Relaxed surfaces of Pt4Sb2Ge3Te3 (P-1)

Miller indices refer to the conventional cell with roughly a = 6.3 Å, b = 6.4 Å, c = 12.7 Å, alpha = 90.0°, beta = 90.0°, gamma = 90.0°. A slab's termination, or an adsorbate's site, needn't be the most stable one. Unless it was free, the lattice is the bulk crystal's, which may come from another functional.

A (001) slab (6 Ge, 8 Pt, 4 Sb and 6 Te atoms), relaxed in r2SCAN+rVV10 with the first 12 atoms held:
24
Lattice="6.3306 0 0 0.036 6.4346 0 0 0 25.2232" pbc="T T F"
Ge 1.047 5.265 10.14
Ge 2.493 2.057 10.162
Pt 0.276 1.119 10.868
Pt 3.262 4.338 10.871
Te 4.093 0.411 11.577
Te 5.782 3.638 11.567
Sb 0.986 0.328 13.334
Te 2.624 3.616 13.446
Pt 0.118 4.384 14.096
Pt 3.37 1.066 14.16
Sb 5.724 1.971 14.879
Ge 4.241 5.272 14.891
Te 0.916 2.841 7.121
Te 2.566 6.057 7.135
Pt 3.383 2.025 7.946
Pt 0.098 5.242 7.952
Ge 5.66 1.135 8.481
Ge 4.149 4.343 8.472
Ge 2.595 1.126 16.596
Sb 1.059 4.443 16.649
Pt 0.339 1.977 17.232
Pt 3.491 5.296 17.16
Te 4.199 2.85 17.977
Sb 5.785 6.154 18.153

A (010) slab (12 Ge, 16 Pt, 8 Sb and 12 Te atoms), relaxed in r2SCAN+rVV10:
48
Lattice="6.3306 0 0 -0.1495 12.7005 0 0 0 26.2649" pbc="T T F"
Te 2.285 8.755 7.088
Te 5.438 10.416 7.059
Sb 0.83 5.6 7.758
Pt 6.197 8.006 7.981
Pt 3.047 11.14 8.042
Ge 4.134 0.604 8.246
Ge 3.932 7.225 8.669
Ge 0.761 11.863 8.66
Pt 3.102 4.903 8.891
Pt 6.268 1.453 8.968
Te 2.406 2.314 9.365
Sb 5.551 4.03 9.436
Sb 0.774 8.75 10.268
Te 3.873 10.45 10.426
Ge 2.229 5.617 11.05
Pt 3.134 7.918 11.027
Pt 0.026 11.192 11.085
Ge 5.461 0.742 11.179
Pt 0.059 4.754 11.908
Sb 5.481 7.205 11.917
Pt 3.261 1.532 11.968
Ge 2.248 11.902 11.992
Te 0.75 2.253 12.667
Te 3.889 4.115 12.655
Te 2.4 8.635 13.609
Te 5.539 10.497 13.598
Ge 4.041 0.848 14.273
Sb 0.808 5.545 14.348
Pt 3.028 11.218 14.297
Pt 6.23 7.996 14.357
Ge 0.828 12.008 15.086
Pt 6.263 1.558 15.18
Pt 3.155 4.832 15.238
Ge 4.06 7.133 15.215
Te 2.416 2.3 15.839
Sb 5.515 3.999 15.997
Sb 0.738 8.72 16.829
Te 3.882 10.436 16.9
Pt 0.021 11.297 17.296
Pt 3.187 7.846 17.374
Ge 5.528 0.887 17.605
Ge 2.357 5.524 17.596
Ge 2.155 12.146 18.019
Pt 3.242 1.61 18.223
Pt 0.092 4.744 18.284
Sb 5.459 7.15 18.507
Te 0.851 2.334 19.206
Te 4.004 3.995 19.177
